Relaxed structures: Cu2SnS2Te

In Cu2SnS2Te, every S atom was replaced by O or Se. Each began in the structure of Cu2SnS2Te, and the atoms and the lattice relaxed within its symmetry.

Cu2SnO2Te (Imm2), unstable to distortion according to a learned potential, relaxed in PBEsol (doubtful: it relaxed to a cell whose proportions differ from the given one's by over 8%):
{"group": "Imm2", "cell": {"a": 3.612, "b": 11.264, "c": 4.859}, "sites": [["Cu", "4d", 0, 0.2957, 0.0396], ["O", "4d", 0, 0.19, 0.7181], ["Sn", "2a", 0, 0, 0.7859], ["Te", "2b", 0, 0.5, 0.76]]}

Cu2SnSe2Te (Imm2), relaxed in PBEsol:
{"group": "Imm2", "cell": {"a": 4.123, "b": 12.225, "c": 5.794}, "sites": [["Cu", "4d", 0, 0.3211, 0.0112], ["Se", "4d", 0, 0.1821, 0.3001], ["Sn", "2a", 0, 0, 0.0739], ["Te", "2b", 0, 0.5, 0.2422]]}

Cu2SnSe2Te (Imm2), held on the lattice of Cu2SnS2Te, relaxed in r2SCAN:
{"group": "Imm2", "cell": {"a": 4.033, "b": 11.899, "c": 5.648}, "sites": [["Cu", "4d", 0, 0.3216, 0.9912], ["Se", "4d", 0, 0.1822, 0.6997], ["Sn", "2a", 0, 0, 0.9243], ["Te", "2b", 0, 0.5, 0.7553]]}

Cu2SnSe2Te (Imm2), held on the lattice of Cu2SnS2Te, relaxed in PBEsol:
{"group": "Imm2", "cell": {"a": 3.984, "b": 11.818, "c": 5.599}, "sites": [["Cu", "4d", 0, 0.322, 0.9919], ["Se", "4d", 0, 0.1846, 0.6984], ["Sn", "2a", 0, 0, 0.922], ["Te", "2b", 0, 0.5, 0.7587]]}
